Relaxed structures: amorphous Zn75W20Mg5 oxide

A learned potential made each cell by melting and quenching, and DFT then relaxed it at 0 K.

A cell of the glass, with its volume free (Mg2O57W8Zn31), relaxed in r2SCAN+rVV10:
98
Lattice="11.0249 0 0 0 11.0249 0 0 0 11.0249" pbc="T T T"
Zn 6.57 4.293 0.143
O 8.836 10.887 0.229
Zn 2.681 2.398 0.326
W 5.942 7.247 0.45
O 8.465 4.88 0.59
Zn 9.299 6.609 0.678
O 10.278 8.406 0.828
Zn 10.796 1.911 1.033
O 6.188 0.011 1.11
O 5.428 5.558 1.104
O 7.567 7.58 1.084
O 0.52 0.152 1.197
Zn 7.793 1.197 1.234
O 0.154 6.088 1.312
Zn 4.548 9.82 1.304
Zn 5.162 1.633 1.365
O 6.754 2.866 1.434
O 0.948 3.441 1.494
Zn 9.938 10.183 1.743
Zn 3.969 4.566 1.832
O 4.687 7.912 1.772
O 3.683 2.714 1.995
O 9.24 2.118 2.244
O 3.604 0.045 2.308
Mg 8.393 3.902 2.363
O 2.497 5.718 2.43
Zn 0.202 7.716 2.492
W 0.834 4.845 2.59
Zn 1.766 10.807 2.636
Zn 3.734 7.053 3.215
O 10.12 4.663 3.252
O 0.728 9.33 3.337
O 9.02 10.375 3.43
Zn 3.66 1.517 3.659
O 4.828 5.446 3.758
Zn 8.768 1.355 3.877
O 1.705 1.316 4.026
O 7.448 4.324 4.08
O 0.569 6.653 4.126
O 1.488 3.883 4.17
O 5.057 2.75 4.646
Zn 7.78 9.929 4.746
Zn 10.581 10.152 4.749
W 5.814 4.391 4.783
O 3.386 8.043 4.751
Zn 1.513 8.217 4.949
O 10.389 1.228 5.059
Zn 10.488 5.445 5.138
O 4.108 0.201 5.242
W 0.768 2.458 5.237
Zn 4.591 9.327 5.251
O 7.572 1.083 5.381
Zn 5.697 1.135 5.796
O 6.379 9.349 5.782
O 10.642 3.693 5.916
O 1.013 9.772 6.055
Zn 2.453 0.071 6.229
O 9.209 9.815 6.324
O 5.885 5.069 6.417
Zn 8.993 0.85 6.631
O 1.684 1.958 6.702
O 10.107 6.502 6.752
Zn 7.463 9.139 7.329
O 5.147 2.065 7.412
O 7.438 7.073 7.543
Mg 10.833 9.98 7.579
O 10.298 0.866 7.99
Zn 5.451 6.248 8.024
O 2.886 10.318 7.973
O 3.692 5.292 8.127
W 8.951 6.285 8.078
O 4.561 8.099 8.152
O 8.709 4.563 8.417
Zn 0.601 2.221 8.71
O 1.041 4.186 8.694
O 5.368 10.843 8.936
O 8.014 9.712 9.009
W 5.707 2.134 9.093
W 4.075 9.573 9.052
W 2.408 5.139 9.326
O 7.367 1.504 9.415
O 6.026 3.879 9.355
O 0.186 9.5 9.436
Zn 9.228 0.825 9.593
O 9.612 7.027 9.595
O 1.897 6.793 9.779
O 6.199 6.484 9.856
O 1.806 1.488 9.993
Zn 9.198 3.909 10.189
Zn 9.376 9.184 10.191
O 10.198 2.405 10.276
O 4.541 1.845 10.431
Zn 6.842 10.387 10.397
Zn 1.355 10.745 10.449
Zn 0.651 7.942 10.497
O 5.463 8.853 10.598
O 3.011 9.568 10.578
O 3.08 4.35 10.782

A cell of the glass, with its volume free (Mg2O56W8Zn30), relaxed in r2SCAN+rVV10:
96
Lattice="10.7024 0 0 0 10.7024 0 0 0 10.7024" pbc="T T T"
O 2.14 2.898 0.032
Zn 9.453 3.695 0.13
O 8.401 2.074 0.156
O 5.722 2.696 0.168
Zn 9.947 0.832 0.34
O 8.083 5.043 0.291
Zn 2.643 7.766 0.477
O 8.882 9.942 0.49
Zn 6.338 4.504 0.648
Zn 10.407 8.632 0.898
Zn 1.766 4.661 1.104
O 9.011 7.402 1.25
Zn 7.519 8.754 1.238
Zn 7.159 1.653 1.56
Zn 2.028 1.831 1.644
O 10.59 4.292 1.628
O 3.94 8.777 1.561
O 6.345 10.429 1.613
O 3.69 0.861 2.047
O 0.313 1.083 1.979
Zn 9.272 5.725 2.101
O 6.374 7.406 2.133
O 1.991 6.666 2.228
O 5.288 4.944 2.258
W 4.712 10.132 2.355
O 2.694 3.527 2.526
Zn 4.501 3.189 2.607
Zn 10.338 2.725 2.836
O 0.307 8.654 2.896
O 6.026 2.292 3.097
O 8.478 2.311 3.099
O 7.799 5.062 3.271
Zn 0.732 10.415 3.289
W 6.243 6.124 3.363
W 1.317 7.249 3.776
O 10.22 6.321 3.99
O 4.92 9.794 4.1
Zn 2.312 3.956 4.322
W 7.288 2.928 4.432
O 4.726 6.613 4.369
O 1.763 0.573 4.548
O 0.56 3.142 4.488
O 2.403 8.417 4.587
O 7.121 7.283 4.679
O 1.926 5.823 4.829
Zn 10.18 4.635 4.939
O 6.187 4.328 4.984
Zn 8.87 7.016 5.277
Zn 5.578 8.28 5.279
O 8.727 3.442 5.518
O 6.969 1.557 5.556
O 10.214 8.488 5.613
Zn 2.83 10.151 5.642
Zn 0.878 1.713 5.785
O 3.495 3.873 5.899
Zn 3.959 5.867 5.943
O 4.218 0.999 6.144
O 7.724 9.614 6.251
O 9.888 0.811 6.378
W 9.447 9.739 6.625
Mg 6.066 0.12 6.721
O 0.069 5.074 6.795
O 8.287 5.887 6.822
O 4.989 9.062 6.917
Mg 6.598 4.748 6.979
Zn 8.43 2.021 7.09
Zn 1.895 4.623 7.116
W 3.903 2.41 7.223
O 1.826 2.571 7.271
O 1.808 9.726 7.275
O 5.565 3.039 7.506
O 5.289 6.12 7.531
O 2.743 6.369 7.491
Zn 2.998 8.34 7.629
W 9.464 5.058 8.069
O 8.018 3.73 8.175
O 7.316 0.756 8.268
Zn 5.797 7.969 8.349
O 9.622 9.274 8.32
O 3.474 4.14 8.606
O 3.749 1.454 8.753
Zn 1.06 9.937 9.028
Zn 1.147 2.403 9.124
O 10.453 3.854 9.129
W 3.909 5.879 9.143
O 9.68 6.471 9.091
O 3.923 7.802 9.301
O 0.154 0.848 9.392
Zn 7.006 2.331 9.409
Zn 8.05 10.043 9.431
O 7.07 8.334 9.691
O 5.4 5.59 10.056
Zn 3.951 2.695 10.257
Zn 8.118 6.827 10.267
O 2.625 5.854 10.493
O 1.263 8.902 10.608

A cell of the glass, with its volume free (Mg2O56W8Zn30), relaxed in r2SCAN+rVV10:
96
Lattice="10.7739 0 0 0 10.7739 0 0 0 10.7739" pbc="T T T"
O 3.551 3.227 0.109
O 6.273 7.567 0.053
O 3.814 6.278 0.391
O 9.076 8.32 0.351
Zn 9.715 1.121 0.502
W 4.589 7.857 0.545
O 6.871 10.116 0.512
O 1.092 4.414 0.613
Zn 4.89 4.531 0.731
O 9.085 4.856 0.682
W 5.933 0.895 0.947
O 6.328 2.712 1.091
O 1.03 8.861 1.159
O 4.272 0.569 1.436
Zn 7.679 3.948 1.824
Zn 8.179 9.41 1.819
O 9.557 0.016 2.044
Mg 10.504 4.506 2.015
O 4.467 8.541 2.225
O 4.259 4.828 2.642
O 6.804 0.755 2.654
O 9.249 3.01 2.683
O 7.056 5.446 2.832
Zn 0.309 9.819 2.802
Zn 3.548 10.234 2.844
O 1.742 3.311 3.101
Zn 8.509 6.624 3.201
O 10.226 5.874 3.347
Zn 8.682 1.147 3.415
O 7.68 8.389 3.371
O 1.858 10.697 3.379
W 3.301 3.88 3.833
Zn 5.834 8.757 3.814
Zn 5.633 5.962 3.891
Zn 1.352 1.596 4.008
O 4.303 2.46 4.199
O 10.156 8.786 4.193
Zn 5.861 1.132 4.374
O 4.791 10.312 4.389
Zn 9.882 3.281 4.452
O 10.32 1.324 4.662
O 5.019 7.391 4.901
O 7.267 2.448 4.954
O 7.853 10.59 4.956
O 2.884 5.026 5.127
Zn 0.073 5.929 5.113
W 8.818 9.154 5.351
O 5.485 4.649 5.521
O 0.185 4.096 5.679
O 2.201 2.162 5.936
O 8.266 5.019 5.895
Zn 3.658 10.063 5.908
W 6.967 3.826 6.068
O 7.819 7.8 6.073
Zn 0.31 0.422 6.185
O 1.864 10.073 6.458
Zn 5.901 7.884 6.565
O 10.634 6.984 6.667
O 9.81 9.71 6.745
O 4.79 1.219 6.822
Zn 3.75 5.677 6.793
Zn 1.104 8.419 7.025
W 3.366 2.211 7.29
Zn 8.906 6.373 7.34
O 4.758 9.321 7.348
Zn 10.736 3.304 7.36
O 3.982 3.826 7.593
O 2.359 6.868 7.621
O 10.55 1.442 7.818
O 6.928 3.272 7.755
O 5.097 6.644 7.831
O 9.841 4.791 8.332
Zn 0.795 5.898 8.298
O 7.486 10.206 8.311
Zn 5.668 10.756 8.287
Zn 3.653 8.064 8.364
Zn 8.905 0.639 8.525
O 1.556 3.925 8.709
O 2.678 1.503 8.814
O 7.987 7.047 8.887
Zn 1.032 0.394 8.985
O 1.271 9.19 9.047
Zn 6.284 6.073 9.138
Mg 6.682 2.861 9.693
Zn 7.62 8.896 9.681
Zn 9.312 3.83 9.839
O 5.67 1.186 9.853
O 0.133 6.96 9.881
O 8.575 2.094 10.017
O 10.045 10.359 9.966
O 3.872 8.941 10.111
O 6.342 4.655 10.292
W 1.858 3.213 10.361
W 0.115 8.695 10.43
Zn 8.859 6.427 10.492
O 0.846 1.734 10.728

A cell of the glass, with its volume free (Mg2O56W8Zn30), relaxed in r2SCAN+rVV10:
96
Lattice="10.6644 0 0 0 10.6644 0 0 0 10.6644" pbc="T T T"
O 6.237 3.002 0.057
O 8.521 4.562 0.108
Zn 6.011 9.971 0.122
W 10.316 4.576 0.276
O 5.454 6.315 0.28
O 4.57 0.689 0.468
O 8.798 7.892 0.537
Zn 3.076 2.113 0.595
O 9.961 0.713 1.067
O 2.858 6.559 1.538
O 7.67 1.566 1.703
Zn 5.673 2.121 1.743
O 5.763 8.86 1.738
O 0.217 3.995 1.848
Zn 4.687 7.197 1.82
O 2.551 9.62 1.78
O 3.781 3.077 2.113
Zn 7.572 8.265 2.108
Zn 4.213 10.244 2.261
W 9.015 0.704 2.644
Mg 3.216 4.929 2.567
Zn 2.007 8.046 2.619
O 8.881 9.549 2.892
O 7.893 6.621 3.06
O 5.21 0.879 3.18
O 0.475 7.24 3.265
O 4.645 6.035 3.531
O 10.313 1.57 3.559
Zn 0.461 3.306 3.737
O 7.187 4.103 3.719
Zn 3.842 2.157 3.848
O 2.086 4.393 4.069
Zn 9.986 8.459 4.137
O 7.856 0.981 4.208
O 2.513 0.832 4.277
O 9.773 4.848 4.291
O 3.236 8.61 4.307
W 8.069 5.489 4.407
Zn 6.2 10.528 4.436
Zn 0.878 5.935 4.5
Zn 4.946 7.708 4.456
O 6.507 8.695 4.599
O 0.633 9.813 4.717
Zn 4.997 4.859 5.005
Zn 7.256 2.575 5.109
O 5.136 2.926 5.153
W 2.394 9.999 5.308
O 9.153 7.289 5.51
Zn 0.108 0.957 5.589
O 6.697 6.053 5.681
O 0.511 2.789 5.776
O 4.4 10.463 5.759
Zn 2.107 3.973 6
Zn 7.505 8.07 6.114
O 8.19 4.053 6.255
Zn 10.058 4.16 6.5
O 3.776 5.191 6.546
O 0.795 5.531 6.474
O 1.803 8.267 6.531
Zn 4.911 1.665 6.591
O 9.46 0.187 6.743
O 1.855 0.218 6.843
Zn 0.079 7.365 6.768
O 7.032 1.473 6.891
Zn 2.994 6.914 6.922
Zn 6.792 4.736 7.304
O 7.154 9.503 7.369
Zn 5.126 9.713 7.393
O 4.798 7.793 7.511
O 2.724 3.136 7.669
W 8.102 0.393 7.872
O 5.412 3.307 7.931
O 4.416 0.691 8.231
Zn 2.534 1.243 8.254
W 3.936 4.332 8.425
O 9.613 7.194 8.404
O 5.71 5.56 8.658
O 9.069 1.737 8.938
O 3.22 6.056 8.949
O 9.299 9.806 9.2
W 5.073 7.342 9.333
Zn 5.371 1.73 9.515
O 6.973 0.455 9.558
O 6.448 8.396 9.584
O 0.323 3.424 9.789
W 9.868 8.254 9.825
Zn 10.651 1.367 10.028
O 3.626 3.639 10.033
O 3.725 8.353 10.048
O 1.89 1.051 10.073
O 0.979 8.608 10.127
Mg 2.18 6.962 10.433
Zn 7.943 2.057 10.488
O 0.345 6.177 10.539
Zn 2.446 9.929 10.601
Zn 6.565 4.839 10.66

A cell of the glass, with its volume free (Mg2O56W8Zn30), relaxed in r2SCAN+rVV10:
96
Lattice="10.8195 0 0 0 10.8195 0 0 0 10.8195" pbc="T T T"
O 10.218 1.275 0.046
O 1.292 7.362 0.277
O 3.211 4.779 0.39
Zn 8.263 1.471 0.537
Zn 1.883 3.251 0.467
Zn 1.369 9.252 0.629
O 7.878 10.3 0.63
W 6.935 7.831 0.801
O 6.232 6.207 1.042
O 5.554 8.975 1.212
O 5.547 3.656 1.446
Zn 7.384 4.464 1.354
Zn 3.281 0.448 1.51
O 8.472 2.882 1.747
O 2.037 1.857 1.792
Zn 0.221 1.086 1.888
O 5.123 1.117 1.893
O 3.194 6.694 1.936
O 8.338 7.928 1.88
O 0.896 4.414 1.969
O 0.32 9.94 2.048
Zn 9.23 9.663 2.079
Zn 6.564 10.604 2.147
Zn 4.64 5.434 2.188
Zn 9.936 3.974 2.388
Zn 1.259 6.251 2.357
Zn 3.34 8.228 2.897
O 3.232 10.046 2.949
W 4.977 2.597 3.023
O 8.42 5.138 2.973
O 8.264 0.261 3.08
O 3.684 3.841 3.235
Zn 1.727 3.125 3.329
O 10.598 2.17 3.468
O 0.32 7.332 3.514
Zn 8.616 2.088 3.649
O 5.902 5.868 3.736
O 6.501 3.046 3.846
Mg 0.689 9.204 4.026
O 6.334 9.823 4.045
O 4.362 1.53 4.448
Zn 4.423 10.366 4.39
W 7.385 5.258 4.549
O 9.377 9.186 4.494
O 2.581 8.268 4.734
Zn 10.238 6.534 4.92
W 7.916 10.066 5.018
O 8.548 3.631 5.072
O 1.828 2.856 5.22
O 8.277 6.614 5.243
Zn 0.385 1.518 5.29
O 0.857 10.543 5.405
O 8.265 0.936 5.568
Zn 6.939 2.63 5.821
O 3.232 6.051 5.794
Zn 1.914 4.662 6.039
O 4.49 9.4 6.043
O 6.448 4.603 6.109
O 0.11 5.259 6.128
Zn 3.447 2.139 6.159
W 3.447 7.822 6.304
Zn 9.834 3.792 6.545
O 7.43 9.301 6.564
O 5.898 1.652 7.029
Zn 4.805 5.178 6.967
Zn 1.715 10.221 7.002
O 3.456 3.808 7.149
O 4.982 7.157 7.243
O 10.613 2.106 7.252
Zn 5.063 10.778 7.313
O 3.187 0.643 7.427
O 2.283 8.383 7.535
Mg 6.596 8.088 7.905
O 8.44 3.544 8.04
O 7.737 6.413 7.967
Zn 7.319 1.846 8.266
O 8.864 0.667 8.707
Zn 2.49 3.649 8.733
O 0.892 0.046 8.826
O 5.714 9.773 8.831
W 7.534 4.918 8.851
W 10.567 1.41 8.996
O 2.145 5.66 8.959
O 5.801 4.495 9.065
Zn 2.885 0.762 9.313
O 0.833 2.905 9.531
Zn 7.296 10.472 9.659
O 7.331 8.024 9.903
O 3.424 2.428 10.039
O 6.759 1.768 10.11
O 4.138 7.349 10.063
Zn 4.524 9.238 10.23
Zn 5.229 2.914 10.417
O 8.257 5.069 10.463
W 2.725 6.363 10.484
O 2.916 10.192 10.715

A cell of the glass, with its volume free (Mg2O56W8Zn30), relaxed in r2SCAN+rVV10:
96
Lattice="10.6583 0 0 0 10.6583 0 0 0 10.6583" pbc="T T T"
Zn 0.365 8.812 0.146
O 0.484 3.125 0.215
O 7.387 7.865 0.365
Zn 0.638 1.151 0.485
W 6.502 1.974 0.472
O 7.161 0.297 0.601
O 2.206 5.389 0.648
W 7.738 6.133 0.744
O 4.345 7.105 0.975
O 7.514 3.311 1.239
Zn 5.432 8.712 1.206
O 9.527 1.531 1.561
O 1.291 8.038 1.645
O 9.748 9.362 1.567
O 4.689 4.506 1.825
W 3.492 5.779 1.843
O 1.869 1.47 1.935
O 5.468 1.948 2.002
O 9.298 6.802 2.024
Zn 7.957 9.788 2.044
Zn 1.134 3.425 2.075
Zn 3.746 1.115 2.302
O 4.177 9.895 2.269
O 7.018 5.655 2.363
Zn 2.789 8.683 2.803
Mg 6.24 3.823 2.871
W 10.409 8.147 2.902
O 6.546 8.675 2.878
O 10.049 3.687 2.96
W 9.101 1.994 3.241
O 2.362 4.436 3.154
O 3.333 6.787 3.433
O 7.988 0.504 3.469
Zn 9.545 5.386 3.505
Zn 1.45 0.596 3.692
Zn 6.864 7.035 3.801
O 1.159 9.349 3.778
O 0.37 6.687 3.936
Zn 5.298 9.772 3.895
O 7.727 3.018 3.991
O 9.27 8.891 4.057
O 10.43 1.379 4.326
O 3.156 1.337 4.356
Zn 3.292 3.251 4.383
O 5.169 3.568 4.587
Mg 1.905 5.759 4.596
O 8.309 6.081 4.724
O 3.641 9.174 4.974
Zn 6.418 2.094 5.196
Zn 8.011 10.041 5.195
O 5.954 0.171 5.378
O 5.868 6.547 5.444
Zn 4.259 7.441 5.447
Zn 1.66 8.663 5.591
Zn 3.894 0.29 5.789
O 1.904 4.141 5.857
Zn 5.648 4.675 6.075
O 2.457 6.952 6.068
O 7.843 8.357 6.144
Zn 10.233 0.659 6.233
O 8.413 1.128 6.413
W 8.031 6.577 6.514
O 0.381 9.633 6.546
O 1.301 1.589 6.628
O 7.438 4.715 6.901
O 9.694 6.41 7.072
O 6.008 2.241 7.177
W 1.229 3.23 7.292
Zn 6.649 0.395 7.354
Zn 8.015 2.934 7.567
Zn 2.86 5.972 7.649
O 3.997 10.42 7.649
O 10.145 3.329 7.675
O 4.475 4.835 7.724
O 7.15 6.949 8.188
Zn 4.57 2.931 8.256
Zn 0.241 9.429 8.341
O 1.285 5.179 8.428
O 4.186 7.493 8.364
O 2.555 2.894 8.579
O 7.524 10.074 8.646
Zn 5.649 5.952 8.741
Zn 10.335 6.145 8.917
W 3.783 9.164 8.911
Zn 8.047 8.364 9.12
O 10.004 8.001 9.355
O 2.079 9.121 9.443
Zn 8.711 0.508 9.614
O 7.981 2.341 9.57
O 10.552 0.068 9.803
O 5.201 2.223 9.947
Zn 1.823 4.124 9.978
O 4.864 9.606 10.215
O 6.42 5.44 10.417
O 9.129 5.368 10.405
Zn 9.26 3.389 10.638
